Relaxed crystal structures

Ga9As8N (P1), relaxed in r2SCAN+rVV10:
{"group": "P1", "cell": {"a": 8.706, "b": 9.543, "c": 15.114, "alpha": 102.21, "beta": 93.14, "gamma": 111.44}, "sites": [["Ga", "1a", 0, 0, 0], ["Ga", "1a", 0.004, 0.6582, 0.8856], ["Ga", "1a", 0.0902, 0.2886, 0.7374], ["Ga", "1a", 0.1208, 0.905, 0.5802], ["Ga", "1a", 0.165, 0.5391, 0.4264], ["Ga", "1a", 0.1879, 0.1666, 0.2781], ["Ga", "1a", 0.2263, 0.8057, 0.1298], ["Ga", "1a", 0.2571, 0.0228, 0.8477], ["Ga", "1a", 0.2944, 0.433, 0.9996], ["Ga", "1a", 0.3459, 0.6818, 0.6969], ["Ga", "1a", 0.384, 0.3107, 0.5455], ["Ga", "1a", 0.4179, 0.9384, 0.3897], ["Ga", "1a", 0.4645, 0.5595, 0.2156], ["Ga", "1a", 0.4856, 0.2446, 0.0929], ["Ga", "1a", 0.521, 0.8476, 0.9509], ["Ga", "1a", 0.5911, 0.4616, 0.8206], ["Ga", "1a", 0.6031, 0.0891, 0.6616], ["Ga", "1a", 0.6375, 0.7217, 0.5061], ["Ga", "1a", 0.6753, 0.352, 0.3545], ["Ga", "1a", 0.7083, 0.9845, 0.2006], ["Ga", "1a", 0.7164, 0.5784, 0.0439], ["Ga", "1a", 0.791, 0.2902, 0.9123], ["Ga", "1a", 0.851, 0.8735, 0.7852], ["Ga", "1a", 0.8662, 0.501, 0.6164], ["Ga", "1a", 0.8989, 0.1303, 0.4708], ["Ga", "1a", 0.9283, 0.7557, 0.3125], ["Ga", "1a", 0.9724, 0.3871, 0.1682], ["As", "1a", 0.0086, 0.2694, 0.0169], ["As", "1a", 0.0762, 0.5375, 0.739], ["As", "1a", 0.1219, 0.1608, 0.5856], ["As", "1a", 0.1533, 0.7874, 0.4272], ["As", "1a", 0.2062, 0.4221, 0.2745], ["As", "1a", 0.2258, 0.0584, 0.1242], ["As", "1a", 0.2558, 0.6752, 0.9829], ["As", "1a", 0.3112, 0.2978, 0.8475], ["As", "1a", 0.335, 0.9308, 0.6986], ["As", "1a", 0.3775, 0.5611, 0.5445], ["As", "1a", 0.4138, 0.1906, 0.3911], ["As", "1a", 0.4496, 0.816, 0.2365], ["As", "1a", 0.5235, 0.1035, 0.9481], ["As", "1a", 0.5743, 0.7098, 0.8097], ["As", "1a", 0.6102, 0.3445, 0.6621], ["As", "1a", 0.635, 0.9727, 0.5082], ["As", "1a", 0.6669, 0.5997, 0.3501], ["As", "1a", 0.703, 0.2381, 0.2014], ["As", "1a", 0.7431, 0.8474, 0.0524], ["As", "1a", 0.8311, 0.124, 0.775], ["As", "1a", 0.862, 0.7546, 0.6236], ["As", "1a", 0.9016, 0.3814, 0.4654], ["As", "1a", 0.9272, 0.0108, 0.3175], ["As", "1a", 0.9571, 0.633, 0.1597], ["N", "1a", 0.0324, 0.8853, 0.8791], ["N", "1a", 0.4933, 0.4579, 0.0884], ["N", "1a", 0.7797, 0.5002, 0.917]]}

As3N (R-3m), relaxed in r2SCAN+rVV10:
{"group": "R-3m", "cell": {"a": 6.565, "c": 12.411}, "sites": [["As", "18h", 0.1727, 0.8273, 0.0636], ["N", "6c", 0, 0, 0.3515]]}

GaAs5 (Pbam), relaxed in r2SCAN+rVV10:
{"group": "Pbam", "cell": {"a": 14.785, "b": 10.259, "c": 3.77}, "sites": [["Ga", "4g", 0.144, 0.4301, 0], ["As", "4h", 0.2844, 0.2179, 0.5], ["As", "4g", 0.0535, 0.227, 0], ["As", "4h", 0.1302, 0.1131, 0.5], ["As", "4h", 0.4076, 0.0603, 0.5], ["As", "4g", 0.3066, 0.3706, 0]]}

GaAs3 (R3m), relaxed in r2SCAN+rVV10:
{"group": "R3m", "cell": {"a": 3.844, "c": 22.011}, "sites": [["Ga", "3a", 0, 0, 0], ["As", "3a", 0, 0, 0.1168], ["As", "3a", 0, 0, 0.2951], ["As", "3a", 0, 0, 0.508]]}

GaAs3 (Pm), no spin, relaxed in r2SCAN+rVV10:
{"group": "Pm", "cell": {"a": 6.547, "b": 3.807, "c": 7.937, "beta": 105.72}, "sites": [["Ga", "1a", 0.049, 0, 0.14], ["Ga", "1b", 0.661, 0.5, 0.4813], ["As", "1a", 0.3436, 0, 0.0009], ["As", "1b", 0.8415, 0.5, 0.0047], ["As", "1b", 0.5616, 0.5, 0.153], ["As", "1a", 0.166, 0, 0.4667], ["As", "1a", 0.541, 0, 0.6164], ["As", "1b", 0.049, 0.5, 0.6199]]}

GaAs (Pa-3), relaxed in r2SCAN+rVV10:
{"group": "Pa-3", "cell": {"a": 6.931}, "sites": [["Ga", "8c", 0.1567, 0.1567, 0.1567], ["As", "8c", 0.3575, 0.3575, 0.3575]]}

GaAs5 (Pna21), relaxed in r2SCAN+rVV10:
{"group": "Pna2_1", "cell": {"a": 10.269, "b": 14.683, "c": 7.469}, "sites": [["Ga", "4a", 0.4136, 0.1385, 0.5], ["Ga", "4a", 0.2007, 0.2663, 0.7466], ["As", "4a", 0.4202, 0.1364, -0.0002], ["As", "4a", 0.2005, 0.2683, 0.247], ["As", "4a", 0.2239, 0.0371, -0.0028], ["As", "4a", 0.2227, 0.0367, 0.4991], ["As", "4a", 0.1016, 0.1065, 0.25], ["As", "4a", 0.0999, 0.1114, 0.7508], ["As", "4a", 0.0603, 0.4065, 0.2511], ["As", "4a", 0.0576, 0.4009, 0.7483], ["As", "4a", 0.3523, 0.2953, -0.0009], ["As", "4a", 0.3472, 0.2974, 0.494]]}

Ga7AsN8 (Cmc21), relaxed in r2SCAN+rVV10:
{"group": "Cmc2_1", "cell": {"a": 3.172, "b": 46.881, "c": 5.138}, "sites": [["Ga", "4a", 0, 0.0195, 0.0007], ["Ga", "4a", 0, 0.5393, 0.5008], ["Ga", "4a", 0, 0.5782, 0.0006], ["Ga", "4a", 0, 0.0982, 0.5011], ["Ga", "4a", 0, 0.1369, 0], ["Ga", "4a", 0, 0.657, 0.5024], ["Ga", "4a", 0, 0.6961, -0.0209], ["As", "4a", 0, 0.2203, 0.4934], ["N", "4a", 0, 0.0197, 0.3786], ["N", "4a", 0, 0.5391, 0.8786], ["N", "4a", 0, 0.5786, 0.3787], ["N", "4a", 0, 0.0978, 0.8787], ["N", "4a", 0, 0.1376, 0.3783], ["N", "4a", 0, 0.6561, 0.8788], ["N", "4a", 0, 0.6968, 0.3678], ["N", "4a", 0, 0.2114, 0.8334]]}

Ga5AsN6 (Cmc21), relaxed in r2SCAN+rVV10:
{"group": "Cmc2_1", "cell": {"a": 3.17, "b": 35.882, "c": 5.125}, "sites": [["Ga", "4a", 0, 0.0253, 0.0002], ["Ga", "4a", 0, 0.5516, 0.5006], ["Ga", "4a", 0, 0.6021, -0.0005], ["Ga", "4a", 0, 0.1284, 0.5019], ["Ga", "4a", 0, 0.1795, -0.0212], ["As", "4a", 0, 0.7112, 0.4929], ["N", "4a", 0, 0.026, 0.3786], ["N", "4a", 0, 0.5509, 0.8787], ["N", "4a", 0, 0.6031, 0.3783], ["N", "4a", 0, 0.1271, 0.8788], ["N", "4a", 0, 0.1805, 0.3678], ["N", "4a", 0, 0.6995, 0.8335]]}

Ga4AsN5 (Pm), no spin, relaxed in r2SCAN+rVV10:
{"group": "Pm", "cell": {"a": 5.117, "b": 3.17, "c": 15.018, "beta": 93.85}, "sites": [["Ga", "1a", 0.5061, 0, 0.031], ["Ga", "1a", 0.029, 0, 0.1518], ["Ga", "1b", 0.5439, 0.5, 0.2149], ["Ga", "1b", 0.0451, 0.5, 0.3375], ["Ga", "1b", 0.9936, 0.5, 0.9678], ["Ga", "1b", 0.4689, 0.5, 0.8468], ["Ga", "1a", 0.959, 0, 0.7842], ["Ga", "1a", 0.4114, 0, 0.6607], ["As", "1a", 0.5726, 0, 0.4133], ["As", "1b", 0.9101, 0.5, 0.5867], ["N", "1a", 0.8842, 0, 0.0289], ["N", "1a", 0.4086, 0, 0.1543], ["N", "1b", 0.9205, 0.5, 0.2119], ["N", "1b", 0.4349, 0.5, 0.3395], ["N", "1a", 0.9105, 0, 0.3859], ["N", "1b", 0.3726, 0.5, 0.9697], ["N", "1b", 0.8475, 0.5, 0.8446], ["N", "1a", 0.3367, 0, 0.7865], ["N", "1a", 0.8006, 0, 0.6598], ["N", "1b", 0.2571, 0.5, 0.6123]]}

Ga7AsN8 (Cm), relaxed in r2SCAN+rVV10:
{"group": "Cm", "cell": {"a": 46.502, "b": 3.173, "c": 5.139, "beta": 92.51}, "sites": [["Ga", "2a", 0.0197, 0, 0.0084], ["Ga", "2a", 0.5397, 0, 0.5164], ["Ga", "2a", 0.579, 0, 0.0318], ["Ga", "2a", 0.0991, 0, 0.5403], ["Ga", "2a", 0.1382, 0, 0.0548], ["Ga", "2a", 0.6584, 0, 0.5653], ["Ga", "2a", 0.698, 0, 0.0577], ["Ga", "2a", 0.9804, 0, 0.4928], ["Ga", "2a", 0.4604, 0, 0.9849], ["Ga", "2a", 0.4211, 0, 0.4691], ["Ga", "2a", 0.901, 0, 0.9617], ["Ga", "2a", 0.8618, 0, 0.445], ["Ga", "2a", 0.3418, 0, 0.9396], ["Ga", "2a", 0.3018, 0, 0.4001], ["As", "2a", 0.2223, 0, 0.5803], ["As", "2a", 0.7781, 0, 0.9044], ["N", "2a", 0.0199, 0, 0.3864], ["N", "2a", 0.5395, 0, 0.8942], ["N", "2a", 0.5793, 0, 0.41], ["N", "2a", 0.0987, 0, 0.9178], ["N", "2a", 0.1389, 0, 0.4333], ["N", "2a", 0.6575, 0, 0.9413], ["N", "2a", 0.6985, 0, 0.4468], ["N", "2a", 0.2135, 0, 0.919], ["N", "2a", 0.9802, 0, 0.8707], ["N", "2a", 0.4606, 0, 0.3629], ["N", "2a", 0.4208, 0, 0.8471], ["N", "2a", 0.9013, 0, 0.3395], ["N", "2a", 0.8613, 0, 0.8231], ["N", "2a", 0.3424, 0, 0.3162], ["N", "2a", 0.3017, 0, 0.789], ["N", "2a", 0.7863, 0, 0.2485]]}
